Relaxed point defects in MgBeC (P63/mmc)

Each is one defect in a periodic cell, named by the atoms that it adds and removes. Nearby atoms may have rearranged, and its site needn't be the most stable one. Unless it was free, the lattice is the bulk crystal's, which may come from another functional.

Mg in place of one C atom (Be36C35Mg37, charge +2), loosely relaxed in r2SCAN:
108
Lattice="9.4802 0 0 4.7401 8.2101 0 0 0 13.1849" pbc="T T T"
Be 1.994 0.639 1.643
Be 7.564 0.711 1.641
Be 4.731 0.842 1.638
C 6.28 1.842 1.641
C 3.144 1.854 1.644
Be 3.183 3.66 1.64
Be 6.287 3.663 1.644
Be 9.458 4.186 1.639
C 4.727 4.549 1.641
C 11.083 4.523 1.639
Be 4.737 6.347 1.635
Be 7.929 6.398 1.641
Be 11.001 6.404 1.643
C 6.298 7.242 1.617
C 12.635 7.245 1.638
C 9.463 7.28 1.648
Mg 9.557 1.904 1.651
C 7.845 4.556 1.664
Mg 4.741 2.729 3.342
Mg 6.314 5.471 3.344
Mg 12.642 5.48 3.339
Mg 7.813 2.785 3.444
Mg 4.729 8.123 3.432
Mg 1.682 2.791 3.489
Mg 9.472 5.553 3.537
Mg 7.967 8.174 3.531
Mg 11.008 8.181 3.491
Be 9.477 1.826 4.865
C 4.744 6.386 4.939
C 1.614 0.901 5.035
C 4.749 0.917 5.013
C 7.88 0.901 5.029
Be 3.178 1.817 5.047
Be 6.306 1.816 5.029
C 3.173 3.658 4.966
C 6.317 3.657 4.951
C 9.483 3.689 5.023
Be 4.738 4.561 4.971
Be 7.891 4.575 5.028
Be 11.062 4.582 5.038
C 7.91 6.396 5.015
C 11.061 6.396 5.014
Be 6.328 7.287 5.026
Be 12.624 7.29 5.024
Be 9.485 7.304 5.119
Mg 9.477 0.039 6.598
Mg 7.929 2.72 6.602
Mg 11.027 2.719 6.606
Mg 4.746 2.758 6.64
Mg 3.179 5.467 6.635
Mg 6.302 5.461 6.636
Mg 3.136 0.008 6.666
Mg 6.345 0.015 6.661
Mg 9.474 5.448 6.666
Be 1.567 0.919 8.231
Be 4.74 0.92 8.237
Be 7.914 0.92 8.234
C 3.152 1.82 8.239
C 6.315 1.821 8.237
C 9.476 1.821 8.23
Be 3.143 3.639 8.233
Be 6.342 3.637 8.236
Be 9.48 3.636 8.237
C 4.736 4.557 8.234
C 7.891 4.554 8.232
C 11.055 4.553 8.232
Be 4.741 6.413 8.23
Be 7.891 6.38 8.235
Be 11.068 6.382 8.233
C 6.311 7.291 8.238
C 9.474 7.292 8.235
C 12.637 7.291 8.233
Mg 3.134 0.007 9.804
Mg 6.347 0.012 9.807
Mg 4.743 2.757 9.833
Mg 9.476 5.449 9.801
Mg 3.184 5.469 9.83
Mg 6.297 5.466 9.832
Mg 9.479 0.032 9.865
Mg 7.931 2.713 9.866
Mg 11.029 2.715 9.86
Be 9.484 7.304 11.346
C 1.613 0.897 11.446
C 7.878 0.9 11.441
Be 3.179 1.813 11.429
Be 6.305 1.814 11.438
C 9.487 3.688 11.431
Be 7.891 4.57 11.434
Be 11.067 4.577 11.42
Be 6.326 7.283 11.442
Be 12.629 7.287 11.442
C 4.748 0.911 11.457
C 3.173 3.655 11.502
C 6.318 3.654 11.524
Be 4.737 4.559 11.497
C 4.746 6.382 11.521
C 7.911 6.391 11.455
C 11.065 6.394 11.457
Be 9.478 1.82 11.595
Mg 9.483 5.555 12.919
Mg 7.963 8.163 12.943
Mg 1.678 2.791 12.978
Mg 7.813 2.772 13.02
Mg 4.741 8.119 13.036
Mg 11.005 8.174 12.974
Mg 4.744 2.729 13.127
Mg 6.314 5.471 13.121
Mg 12.638 5.476 13.123

Mg in place of one C atom (Be36C35Mg37, charge +4), loosely relaxed in r2SCAN:
108
Lattice="9.4802 0 0 4.7401 8.2101 0 0 0 13.1849" pbc="T T T"
Be 1.984 0.567 1.641
Be 7.628 0.737 1.643
Be 4.703 0.82 1.635
C 3.081 1.824 1.627
C 6.255 1.818 1.635
Mg 9.72 2.147 1.639
Be 3.135 3.62 1.642
Be 6.233 3.639 1.643
Be 9.392 4.381 1.641
C 4.675 4.514 1.641
Be 4.705 6.307 1.644
Be 7.904 6.364 1.64
Be 10.973 6.359 1.644
C 6.268 7.193 1.626
C 9.435 7.247 1.633
C 12.603 7.223 1.645
C 7.779 4.526 1.66
C 11.027 4.45 1.661
Mg 4.733 2.725 3.343
Mg 3.16 5.466 3.337
Mg 6.291 5.455 3.332
Mg 7.751 2.797 3.416
Mg 4.729 8.092 3.367
Mg 11.012 8.168 3.44
Mg 7.972 8.158 3.538
Mg 1.75 2.823 3.581
Mg 9.484 5.567 3.617
C 1.6 0.913 4.927
C 7.896 0.914 4.933
Be 9.472 1.82 4.878
C 4.746 6.385 4.939
C 4.751 0.912 5.009
Be 6.303 1.816 5.01
C 3.181 3.66 5.011
C 6.319 3.654 4.958
C 9.491 3.668 4.961
Be 4.742 4.56 4.989
Be 7.877 4.57 5.023
C 7.91 6.397 5.037
C 11.072 6.399 5.023
Be 6.314 7.279 4.997
Be 12.639 7.287 4.993
Be 3.2 1.812 5.055
Be 11.081 4.593 5.063
Be 9.498 7.316 5.129
Mg 9.481 0.019 6.6
Mg 7.922 2.724 6.609
Mg 11.048 2.73 6.629
Mg 4.754 2.762 6.639
Mg 3.191 5.48 6.64
Mg 6.309 5.478 6.632
Mg 6.356 0.009 6.661
Mg 9.474 5.463 6.675
Mg 7.884 8.2 6.673
Be 1.574 0.917 8.229
Be 4.745 0.921 8.23
Be 7.925 0.926 8.235
C 3.155 1.822 8.226
C 6.325 1.822 8.234
C 9.482 1.822 8.233
Be 6.347 3.648 8.234
Be 9.482 3.64 8.242
Be 3.16 3.651 8.233
C 4.747 4.563 8.236
C 7.903 4.557 8.246
C 11.056 4.554 8.242
Be 4.751 6.411 8.231
Be 7.898 6.384 8.234
Be 11.075 6.384 8.237
C 6.318 7.298 8.218
C 9.482 7.294 8.234
C 12.645 7.302 8.229
Mg 6.354 0.018 9.804
Mg 1.571 2.72 9.838
Mg 4.759 2.757 9.826
Mg 3.189 5.477 9.83
Mg 6.318 5.469 9.835
Mg 9.471 5.47 9.793
Mg 7.882 8.206 9.794
Mg 9.483 0.027 9.867
Mg 7.917 2.721 9.86
Be 9.495 7.323 11.336
Be 3.205 1.807 11.405
Be 11.08 4.591 11.415
C 7.911 6.394 11.428
C 11.069 6.399 11.446
C 1.604 0.914 11.506
C 4.758 0.914 11.45
C 7.897 0.911 11.534
Be 6.305 1.817 11.459
C 3.181 3.656 11.456
C 6.321 3.656 11.513
Be 4.742 4.558 11.477
Be 7.88 4.567 11.455
C 4.748 6.384 11.524
Be 6.318 7.281 11.46
Be 12.638 7.287 11.469
Be 9.472 1.815 11.59
C 9.492 3.662 11.551
Mg 9.484 5.58 12.85
Mg 1.759 2.803 12.89
Mg 7.97 8.161 12.93
Mg 11.01 8.172 13.03
Mg 4.732 2.721 13.125
Mg 7.754 2.791 13.053
Mg 3.165 5.465 13.127
Mg 6.287 5.459 13.137
Mg 4.732 8.082 13.1

Mg in place of one C atom (Be36C35Mg37, charge +3, atomic moments summing to 0.3 μB), loosely relaxed in r2SCAN:
108
Lattice="9.4802 0 0 4.7401 8.2101 0 0 0 13.1849" pbc="T T T"
Be 1.954 0.597 1.642
Be 7.635 0.736 1.641
Be 4.712 0.821 1.637
C 3.099 1.821 1.637
C 6.262 1.816 1.638
Mg 9.657 2.124 1.641
Be 3.145 3.621 1.641
Be 6.248 3.638 1.642
Be 9.408 4.366 1.638
C 4.688 4.517 1.641
C 11.04 4.459 1.648
Be 4.714 6.315 1.64
Be 7.915 6.364 1.642
Be 10.978 6.359 1.644
C 6.282 7.202 1.625
C 9.444 7.249 1.638
C 12.607 7.224 1.643
C 7.795 4.524 1.66
Mg 4.733 2.72 3.346
Mg 3.163 5.469 3.339
Mg 6.298 5.461 3.338
Mg 7.774 2.785 3.435
Mg 4.731 8.117 3.377
Mg 11.015 8.17 3.444
Mg 7.968 8.165 3.525
Mg 1.722 2.797 3.569
Mg 9.483 5.564 3.616
Be 9.472 1.821 4.888
C 4.746 6.385 4.935
C 1.61 0.908 4.988
C 4.753 0.914 5.011
C 7.889 0.909 4.979
Be 6.304 1.812 5.021
C 3.18 3.659 4.997
C 6.319 3.654 4.956
C 9.488 3.677 4.998
Be 4.741 4.559 4.98
Be 7.882 4.57 5.03
C 7.91 6.398 5.027
C 11.071 6.399 5.021
Be 6.318 7.286 5.007
Be 12.637 7.292 5.003
Be 3.195 1.809 5.062
Be 11.077 4.587 5.062
Be 9.495 7.319 5.123
Mg 9.481 0.029 6.596
Mg 7.925 2.72 6.608
Mg 11.039 2.722 6.623
Mg 4.754 2.761 6.641
Mg 3.19 5.479 6.639
Mg 6.307 5.473 6.633
Mg 6.357 0.013 6.66
Mg 9.475 5.457 6.672
Mg 7.876 8.207 6.67
Be 1.572 0.918 8.231
Be 4.745 0.919 8.234
Be 7.922 0.923 8.234
C 3.156 1.822 8.232
C 6.322 1.823 8.235
C 9.481 1.821 8.233
Be 3.154 3.648 8.234
Be 6.347 3.647 8.236
Be 9.483 3.638 8.238
C 4.744 4.562 8.234
C 7.9 4.556 8.237
C 11.057 4.555 8.236
Be 4.749 6.413 8.232
Be 7.895 6.382 8.234
Be 11.074 6.384 8.235
C 6.315 7.296 8.229
C 9.479 7.293 8.233
C 12.645 7.298 8.231
Mg 3.134 0 9.798
Mg 6.357 0.016 9.807
Mg 11.041 2.717 9.844
Mg 4.755 2.76 9.828
Mg 3.191 5.478 9.828
Mg 6.309 5.472 9.835
Mg 9.474 5.459 9.795
Mg 9.483 0.03 9.87
Mg 7.924 2.718 9.861
Be 9.493 7.323 11.342
Be 3.197 1.806 11.408
Be 6.305 1.813 11.448
Be 7.884 4.568 11.439
Be 11.079 4.586 11.404
C 7.91 6.396 11.44
C 11.071 6.399 11.447
C 1.609 0.908 11.473
C 4.754 0.914 11.454
C 7.889 0.908 11.488
C 3.18 3.656 11.471
C 6.32 3.655 11.516
C 9.491 3.676 11.48
Be 4.741 4.557 11.488
C 4.748 6.384 11.529
Be 6.319 7.287 11.458
Be 12.638 7.291 11.463
Be 9.472 1.818 11.578
Mg 9.488 5.57 12.845
Mg 1.723 2.791 12.901
Mg 7.965 8.163 12.947
Mg 7.775 2.778 13.032
Mg 11.014 8.172 13.024
Mg 4.734 2.72 13.124
Mg 3.164 5.466 13.124
Mg 6.296 5.462 13.128
Mg 4.735 8.114 13.093

Mg in place of one C atom (Be36C35Mg37, charge +1, atomic moments summing to 0.4 μB), loosely relaxed in r2SCAN:
108
Lattice="9.4802 0 0 4.7401 8.2101 0 0 0 13.1849" pbc="T T T"
Be 1.699 0.83 1.64
Be 4.729 0.772 1.642
Be 7.78 0.837 1.64
C 3.157 1.805 1.64
C 6.311 1.805 1.636
Mg 9.47 2.909 1.627
Be 3.151 3.634 1.637
Be 6.344 3.641 1.643
C 4.748 4.543 1.646
C 11.07 4.524 1.637
Be 9.483 5.255 1.648
Be 4.747 6.357 1.639
Be 7.835 6.381 1.647
Be 11.106 6.383 1.645
C 9.473 7.136 1.638
C 6.296 7.301 1.633
C 12.656 7.292 1.641
C 7.888 4.55 1.662
Mg 4.731 2.686 3.293
Mg 3.181 5.436 3.33
Mg 6.293 5.439 3.349
Mg 14.208 8.203 3.334
Mg 7.918 8.188 3.414
Mg 11.037 8.19 3.42
Mg 1.75 2.705 3.521
Mg 7.747 2.7 3.534
Mg 9.479 5.47 3.78
Be 9.483 1.819 4.885
C 4.739 6.378 4.939
C 1.616 0.888 5.038
C 4.745 0.896 5.046
C 7.877 0.893 5.023
C 3.182 3.63 5.015
C 6.303 3.632 4.993
Be 4.737 4.53 4.98
C 7.896 6.381 5.028
C 11.069 6.377 5.03
Be 6.315 7.279 4.994
Be 12.636 7.28 4.992
Be 3.197 1.781 5.069
Be 6.275 1.779 5.063
C 9.478 3.657 5.069
Be 7.848 4.54 5.076
Be 11.103 4.534 5.082
Be 9.477 7.327 5.095
Mg 9.473 0.01 6.582
Mg 1.555 2.684 6.626
Mg 4.745 2.747 6.648
Mg 7.92 2.685 6.627
Mg 3.199 5.471 6.63
Mg 6.281 5.462 6.635
Mg 11.089 8.191 6.65
Mg 9.477 5.446 6.679
Mg 7.871 8.186 6.659
Be 1.567 0.886 8.23
Be 4.743 0.895 8.236
Be 7.913 0.886 8.235
C 3.152 1.802 8.235
C 6.319 1.804 8.238
C 9.477 1.792 8.232
Be 3.142 3.634 8.234
Be 6.341 3.632 8.238
Be 9.482 3.616 8.239
C 4.737 4.546 8.232
C 7.893 4.536 8.229
C 11.052 4.536 8.228
Be 4.74 6.398 8.231
Be 7.886 6.359 8.234
Be 11.076 6.361 8.23
C 6.308 7.271 8.239
C 9.474 7.267 8.233
C 12.64 7.273 8.233
Mg 1.558 2.677 9.84
Mg 4.744 2.745 9.823
Mg 7.924 2.676 9.842
Mg 9.481 5.442 9.787
Mg 3.2 5.471 9.833
Mg 6.28 5.466 9.834
Mg 7.87 8.181 9.813
Mg 11.092 8.183 9.818
Mg 9.479 0.003 9.881
C 1.616 0.879 11.446
C 4.746 0.881 11.424
C 7.882 0.882 11.445
Be 3.201 1.772 11.406
Be 6.277 1.774 11.404
C 9.487 3.65 11.374
Be 7.856 4.531 11.388
Be 11.111 4.528 11.376
C 7.9 6.37 11.441
C 11.078 6.367 11.432
Be 9.478 7.319 11.37
C 3.188 3.62 11.452
C 6.312 3.617 11.477
Be 4.74 4.524 11.489
C 4.746 6.362 11.532
Be 6.319 7.272 11.479
Be 12.641 7.273 11.476
Be 9.486 1.809 11.578
Mg 9.493 5.452 12.676
Mg 7.752 2.688 12.938
Mg 1.744 2.707 12.95
Mg 11.039 8.184 13.049
Mg 3.178 5.429 13.134
Mg 6.297 5.439 13.121
Mg 4.736 8.197 13.13
Mg 7.92 8.18 13.058
Mg 4.735 2.684 13.179

Be in place of one C atom (Be37C35Mg36, charge -2), loosely relaxed in r2SCAN:
108
Lattice="9.4802 0 0 4.7401 8.2101 0 0 0 13.1849" pbc="T T T"
Mg 0.058 0.037 0.04
Mg 7.9 2.698 0.031
Mg 11.023 2.736 0.035
Mg 6.325 5.5 0.008
C 6.265 1.816 1.448
C 11.082 4.612 1.472
Be 7.75 0.822 1.642
Be 9.485 1.827 1.645
Be 6.312 3.655 1.611
Be 9.479 3.804 1.601
C 4.738 4.557 1.648
Be 7.905 6.39 1.648
Be 11.061 6.393 1.638
C 6.354 7.252 1.64
C 9.486 7.301 1.646
Be 1.715 0.833 1.694
Be 4.745 0.912 1.659
Be 3.173 3.658 1.651
C 7.88 4.615 1.653
Be 4.74 6.375 1.686
C 3.217 1.819 1.844
C 12.606 7.253 1.839
Mg 3.21 0.002 3.333
Mg 9.443 0.02 3.263
Mg 4.727 2.734 3.303
Mg 11.039 2.71 3.259
Mg 7.96 2.765 3.256
Mg 6.343 5.465 3.288
Mg 9.466 5.49 3.335
Mg 12.629 5.5 3.311
Mg 11.049 8.134 3.351
Be 6.33 1.814 4.944
Be 9.476 1.812 4.901
C 6.323 3.649 4.906
C 3.159 3.654 4.949
Be 4.738 4.561 4.935
C 4.752 0.907 4.978
C 7.891 0.901 5.038
Be 3.151 1.816 4.965
C 9.482 3.668 5.009
Be 7.903 4.554 4.958
Be 11.054 4.553 4.96
C 4.753 6.383 4.967
C 7.904 6.388 4.96
C 11.062 6.387 4.973
Be 6.32 7.308 4.958
Be 9.473 7.289 4.993
Be 12.645 7.298 4.977
C 1.601 0.906 5.057
Mg 3.147 0.011 6.609
Mg 6.325 0.015 6.609
Mg 9.485 0.016 6.584
Mg 4.747 2.736 6.591
Mg 7.911 2.724 6.581
Mg 11.044 2.721 6.587
Mg 3.172 5.465 6.596
Mg 6.308 5.472 6.595
Mg 9.477 5.457 6.608
Be 1.575 0.918 8.245
Be 4.74 0.919 8.244
Be 7.904 0.916 8.241
C 3.156 1.822 8.249
C 6.313 1.827 8.224
C 9.474 1.821 8.237
Be 3.153 3.646 8.241
Be 6.328 3.647 8.236
Be 9.481 3.645 8.237
C 4.733 4.557 8.242
C 7.891 4.557 8.22
C 11.057 4.558 8.232
Be 4.741 6.397 8.245
Be 7.895 6.384 8.242
Be 11.064 6.385 8.239
C 9.472 7.293 8.24
C 6.313 7.29 8.256
C 12.639 7.289 8.253
Mg 3.144 0.009 9.872
Mg 6.335 0 9.871
Mg 9.472 0.018 9.9
Mg 7.915 2.734 9.896
Mg 11.035 2.732 9.895
Mg 4.739 2.75 9.884
Mg 6.311 5.466 9.886
Mg 9.482 5.458 9.87
Mg 12.643 5.483 9.89
C 7.884 0.914 11.438
C 9.481 3.678 11.421
C 1.594 0.906 11.469
C 4.737 0.918 11.511
Be 3.146 1.823 11.521
Be 6.323 1.828 11.5
C 3.163 3.65 11.538
C 6.32 3.663 11.513
Be 4.739 4.563 11.546
Be 7.905 4.559 11.517
Be 11.049 4.557 11.515
C 7.903 6.393 11.519
C 11.06 6.4 11.505
Be 6.316 7.303 11.52
Be 9.469 7.297 11.486
Be 12.635 7.314 11.539
Be 9.466 1.828 11.579
C 4.738 6.393 11.574
Mg 6.245 0.03 13.128
Mg 9.504 5.515 13.148
Mg 7.905 8.19 13.145
Mg 4.757 2.714 13.168
Mg 12.629 5.463 13.182

Be in place of one C atom (Be37C35Mg36, charge -1, atomic moments summing to 0.7 μB), relaxed in r2SCAN:
108
Lattice="9.4802 0 0 4.7401 8.2101 0 0 0 13.1849" pbc="T T T"
Mg 7.895 2.736 0.02
Mg 11.044 2.74 0.02
Mg 6.337 5.49 0.004
Mg 4.764 8.208 0.015
C 6.288 1.826 1.597
Be 9.488 1.834 1.648
Be 3.16 3.654 1.645
Be 6.305 3.67 1.64
Be 9.441 3.802 1.626
C 4.722 4.546 1.647
C 7.866 4.619 1.64
C 11.066 4.604 1.584
Be 7.905 6.39 1.646
Be 11.05 6.397 1.644
C 9.479 7.298 1.65
Be 1.685 0.784 1.666
Be 7.744 0.802 1.652
Be 4.744 0.891 1.653
C 3.189 1.81 1.693
Be 4.747 6.357 1.659
C 6.351 7.235 1.655
C 12.62 7.256 1.716
Mg 4.729 2.729 3.297
Mg 11.049 2.727 3.276
Mg 7.917 2.763 3.278
Mg 6.345 5.479 3.293
Mg 9.471 5.498 3.338
Mg 12.628 5.483 3.302
Mg 7.932 8.197 3.342
Mg 14.214 8.201 3.28
Mg 11.037 8.171 3.362
Be 6.326 1.824 4.95
Be 9.477 1.819 4.907
C 3.166 3.656 4.933
C 6.327 3.657 4.923
Be 4.74 4.561 4.927
C 4.75 6.389 4.948
C 1.605 0.908 5.037
C 4.751 0.917 4.954
C 7.891 0.905 5.016
Be 3.154 1.821 4.963
C 9.486 3.674 5.007
Be 7.903 4.559 4.964
Be 11.055 4.557 4.961
C 7.908 6.393 4.958
C 11.063 6.392 4.953
Be 6.321 7.304 4.968
Be 9.474 7.293 4.993
Be 12.643 7.298 4.97
Mg 3.149 0.011 6.61
Mg 6.33 0.014 6.608
Mg 9.484 0.022 6.584
Mg 4.745 2.741 6.595
Mg 7.917 2.727 6.582
Mg 11.043 2.725 6.584
Mg 3.169 5.469 6.597
Mg 6.312 5.471 6.6
Mg 9.479 5.46 6.609
Be 1.576 0.92 8.242
Be 4.744 0.92 8.243
Be 7.906 0.917 8.241
C 3.158 1.821 8.245
C 6.313 1.825 8.236
C 9.473 1.821 8.24
Be 3.153 3.646 8.24
Be 6.33 3.648 8.239
Be 9.484 3.646 8.238
C 4.732 4.558 8.24
C 7.891 4.557 8.228
C 11.058 4.561 8.233
Be 4.743 6.4 8.242
Be 7.896 6.385 8.24
Be 11.066 6.389 8.237
C 9.473 7.295 8.24
C 12.637 7.29 8.247
C 6.314 7.293 8.252
Mg 3.147 0.008 9.873
Mg 6.335 0.005 9.873
Mg 9.479 0.021 9.898
Mg 4.739 2.75 9.883
Mg 7.92 2.733 9.898
Mg 11.039 2.731 9.896
Mg 3.167 5.477 9.884
Mg 6.313 5.471 9.881
Mg 9.482 5.461 9.869
C 9.487 3.679 11.437
C 1.6 0.909 11.474
C 4.745 0.919 11.53
C 7.888 0.912 11.469
Be 3.152 1.825 11.52
Be 6.323 1.829 11.513
C 3.167 3.656 11.542
C 6.325 3.66 11.535
Be 7.906 4.56 11.514
Be 11.053 4.56 11.514
C 7.909 6.394 11.521
C 11.066 6.399 11.523
Be 6.32 7.301 11.518
Be 9.474 7.296 11.488
Be 12.64 7.304 11.528
Be 9.474 1.828 11.574
Be 4.739 4.563 11.553
C 4.747 6.393 11.56
Mg 6.276 0 13.116
Mg 9.488 5.508 13.146
Mg 7.918 8.194 13.135
Mg 4.744 2.724 13.18
Mg 12.624 5.47 13.182
